Relaxed structures: Ag3NbSe2Te2

In Ag3NbSe2Te2, one Ag atom in 12 (site 2 of 2) was replaced by Zn, Cd or Pb. All runs used one cell of 32 atoms, in which the atoms and the lattice relaxed.

Ag3NbSe2Te2 (Cmm2), relaxed in PBEsol:
{"group": "Cmm2", "cell": {"a": 8.493, "b": 9.0, "c": 6.179}, "sites": [["Ag", "2a", 0, 0, 0.9989], ["Ag", "4c", 0.25, 0.25, 0.5029], ["Nb", "2a", 0, 0, 0.4978], ["Se", "4e", 0, 0.2229, 0.2669], ["Te", "4d", 0.2386, 0.5, 0.749]]}

Zn substituting for Ag (site 2 of 2) in Ag3NbSe2Te2 (Cmm2), 1 in 12, spin-polarized, relaxed in r2SCAN:
32
Lattice="-8.6936 -0.071 -6.2587 8.6936 0.071 -6.2587 -0.0761 -9.19 6.2587" pbc="T T T"
Ag 2.179 -2.243 -9.381
Nb -0.068 -0.077 -9.38
Se -0.026 -2.052 -7.932
Ag -0.056 -9.128 -6.226
Ag 4.289 -4.621 -6.226
Te -2.171 -4.609 -4.699
Te -2.214 -0.022 -4.699
Te 2.163 -9.063 -4.581
Te 2.069 -4.687 -4.581
Te -6.624 -4.618 -4.646
Te 2.24 -0.013 -4.646
Ag -2.176 -6.894 -3.174
Ag -2.192 -2.315 -3.152
Ag 6.501 -2.244 -3.157
Zn 2.116 -6.875 -3.094
Nb -4.38 -4.635 -3.119
Nb 4.377 -4.482 -3.122
Ag 2.13 -2.316 -3.122
Se 0.067 -7.169 -1.774
Se 4.165 -6.581 -1.774
Se -4.371 -6.66 -1.722
Se -4.357 -2.647 -1.67
Se 4.335 -2.507 -1.674
Se -0.028 -1.984 -1.67
Ag -0.036 -9.173 -0.004
Ag 4.268 -4.576 -0.004
Te 6.353 -9.135 1.569
Te -2.121 -4.615 1.569
Nb -0.081 -9.186 3.14
Ag -2.285 -6.927 3.085
Ag 2.116 -6.875 3.108
Se -0.09 -7.16 4.536

Zn substituting for Ag (site 2 of 2) in Ag3NbSe2Te2 (Cmm2), 1 in 12, spin-polarized, relaxed in PBEsol:
32
Lattice="-8.5163 -0.0832 -6.1347 8.5163 0.0832 -6.1347 -0.0888 -9.0248 6.1347" pbc="T T T"
Ag 2.117 -2.215 -9.2
Nb -0.076 -0.083 -9.193
Se -0.033 -2.057 -7.746
Ag -0.082 -8.985 -6.116
Te -2.087 -4.534 -4.624
Te 2.231 0 -4.585
Te 6.25 0.058 -4.619
Te 2.129 -8.915 -4.517
Te 1.996 -4.581 -4.517
Ag -2.157 -6.784 -3.109
Nb -4.297 -4.558 -3.056
Nb 4.29 -4.388 -3.058
Ag -2.151 -2.277 -3.09
Ag 2.097 -2.255 -3.065
Ag 6.365 -2.194 -3.089
Zn 2.063 -6.748 -3.038
Se 0.035 -7.018 -1.71
Se -4.295 -6.579 -1.651
Se 4.09 -6.478 -1.71
Se -4.278 -2.561 -1.618
Se 4.247 -2.414 -1.611
Se -0.025 -1.993 -1.618
Ag -0.062 -9.017 -0.011
Ag -4.309 -4.593 0.019
Ag 4.187 -4.479 -0.011
Te -2.304 -9.045 1.511
Te -2.037 -4.529 1.515
Te 1.983 -4.471 1.55
Ag -2.234 -6.795 3.026
Nb -0.094 -9.021 3.079
Ag 2.063 -6.748 3.055
Se -0.096 -7 4.484

Cd substituting for Ag (site 2 of 2) in Ag3NbSe2Te2 (Cmm2), 1 in 12, spin-polarized, relaxed in r2SCAN:
32
Lattice="-8.7625 -0.1448 -6.2688 8.7625 0.1448 -6.2688 -0.1551 -9.2929 6.2688" pbc="T T T"
Te 2.175 -0.011 -10.896
Ag 2.126 -2.328 -9.37
Nb -0.121 -0.13 -9.395
Se -0.081 -2.11 -7.944
Ag -4.448 -4.651 -6.249
Ag -0.011 -0.068 -6.249
Te -6.683 -4.742 -4.671
Te -2.214 -4.692 -4.66
Te 2.224 0.023 -4.671
Te 6.444 0.09 -4.705
Te 2.129 -4.563 -4.628
Ag -2.323 -7.031 -3.203
Ag 6.533 -2.215 -3.184
Cd 2.074 -6.933 -3.115
Nb -4.453 -4.723 -3.122
Nb 4.425 -4.444 -3.126
Ag -2.229 -2.359 -3.149
Ag 2.178 -2.246 -3.101
Se -0.146 -7.353 -1.733
Se -4.483 -6.742 -1.717
Se 4.295 -6.513 -1.733
Se -4.429 -2.717 -1.699
Se 4.384 -2.464 -1.675
Se -0.029 -2.002 -1.699
Ag 8.557 -9.122 0.016
Ag -4.409 -4.745 0.016
Te -2.4 -9.319 1.609
Te -2.14 -4.664 1.563
Nb -0.161 -9.288 3.147
Ag -2.291 -6.981 3.065
Ag 2.074 -6.933 3.101
Se -0.13 -7.27 4.552

Cd substituting for Ag (site 2 of 2) in Ag3NbSe2Te2 (Cmm2), 1 in 12, spin-polarized, relaxed in PBEsol:
32
Lattice="-8.579 -0.1492 -6.1448 8.579 0.1492 -6.1448 -0.1594 -9.1183 6.1448" pbc="T T T"
Ag 2.07 -2.294 -9.189
Nb -0.122 -0.132 -9.207
Se -0.081 -2.11 -7.755
Ag -4.351 -4.565 -6.135
Ag -0.018 -0.068 -6.135
Te -2.126 -4.611 -4.589
Te 2.051 -4.457 -4.566
Te -6.42 -0.177 -4.566
Te 2.217 0.035 -4.606
Te 6.264 0.089 -4.632
Ag -2.287 -6.907 -3.135
Cd 2.025 -6.801 -3.071
Nb -4.363 -4.638 -3.059
Nb 4.331 -4.353 -3.062
Ag -2.185 -2.317 -3.091
Ag 6.394 -2.168 -3.111
Ag 2.14 -2.191 -3.044
Se -0.158 -7.187 -1.672
Se 4.208 -6.416 -1.672
Se -4.396 -6.652 -1.646
Se -4.34 -2.623 -1.645
Se 4.291 -2.375 -1.61
Se -0.029 -2.01 -1.645
Ag 8.361 -8.963 0.004
Ag -4.31 -4.64 0.004
Te -2.055 -4.573 1.513
Te 1.993 -4.52 1.538
Te -2.402 -9.141 1.556
Ag -2.242 -6.845 3.01
Nb -0.166 -9.114 3.086
Ag 2.025 -6.801 3.054
Se -0.133 -7.1 4.499

Pb substituting for Ag (site 2 of 2) in Ag3NbSe2Te2 (Cmm2), 1 in 12, spin-polarized, relaxed in r2SCAN:
32
Lattice="-9.0562 -0.194 -6.2116 9.0562 0.194 -6.2116 -0.2094 -9.1564 6.2116" pbc="T T T"
Ag 2.139 -2.206 -9.313
Nb -0.285 -0.1 -9.327
Se -0.197 -2.186 -8.03
Ag -0.082 -9.007 -6.219
Ag -4.484 -4.409 -6.21
Ag -0.148 -0.267 -6.21
Te 6.74 0.111 -4.939
Te 2.214 -0.08 -4.812
Te -2.371 -4.555 -4.484
Te -2.262 -0.12 -4.484
Te 1.933 -8.857 -4.287
Te 2.281 -4.78 -4.287
Ag 6.74 -2.144 -3.389
Ag -2.744 -7.036 -3.348
Nb -4.71 -4.648 -3.116
Nb 4.709 -4.381 -3.116
Ag 2.284 -2.275 -3.101
Nb 0.078 -0.027 -3.116
Ag -2.316 -2.338 -2.79
Pb 2.107 -6.819 -1.978
Se -4.859 -6.735 -1.823
Se 4.62 -2.295 -1.818
Se -0.765 -7.33 -1.631
Se 4.979 -6.307 -1.631
Se -4.739 -2.691 -1.626
Se 0.106 -1.984 -1.626
Ag -4.76 -4.825 -0.008
Te -2.317 -4.592 1.272
Te 2.21 -4.401 1.399
Ag 2.107 -6.819 2.768
Ag -2.098 -6.795 2.863
Se 0.017 -7.096 4.388

Pb substituting for Ag (site 2 of 2) in Ag3NbSe2Te2 (Cmm2), 1 in 12, spin-polarized, relaxed in PBEsol:
32
Lattice="-8.8926 -0.1994 -6.0583 8.8926 0.1994 -6.0583 -0.2155 -8.9438 6.0583" pbc="T T T"
Ag 2.099 -2.128 -9.093
Nb -0.281 -0.083 -9.107
Se -0.19 -2.178 -7.825
Ag -4.411 -4.315 -6.08
Ag -0.143 -0.257 -6.08
Te 6.595 0.123 -4.869
Te 2.226 -0.084 -4.747
Te -2.304 -4.424 -4.391
Te -2.25 -0.147 -4.391
Te 1.914 -8.594 -4.177
Te 2.209 -4.722 -4.177
Ag -2.71 -6.865 -3.273
Ag 6.616 -2.086 -3.312
Nb -4.65 -4.538 -3.049
Nb 4.62 -4.29 -3.049
Ag 2.24 -2.244 -3.035
Nb 0.096 -0.034 -3.049
Ag -2.277 -2.286 -2.668
Se -4.797 -6.633 -1.766
Se 4.528 -2.194 -1.767
Pb 2.062 -6.658 -1.749
Se -0.795 -7.116 -1.553
Se 4.918 -6.2 -1.553
Se -4.662 -2.582 -1.552
Se 0.108 -1.989 -1.552
Ag -8.962 -8.996 -0.017
Ag -4.7 -4.719 -0.017
Te -2.257 -4.495 1.189
Te 2.113 -4.288 1.311
Ag 2.062 -6.658 2.676
Ag -2.06 -6.65 2.785
Se 0.028 -6.882 4.292
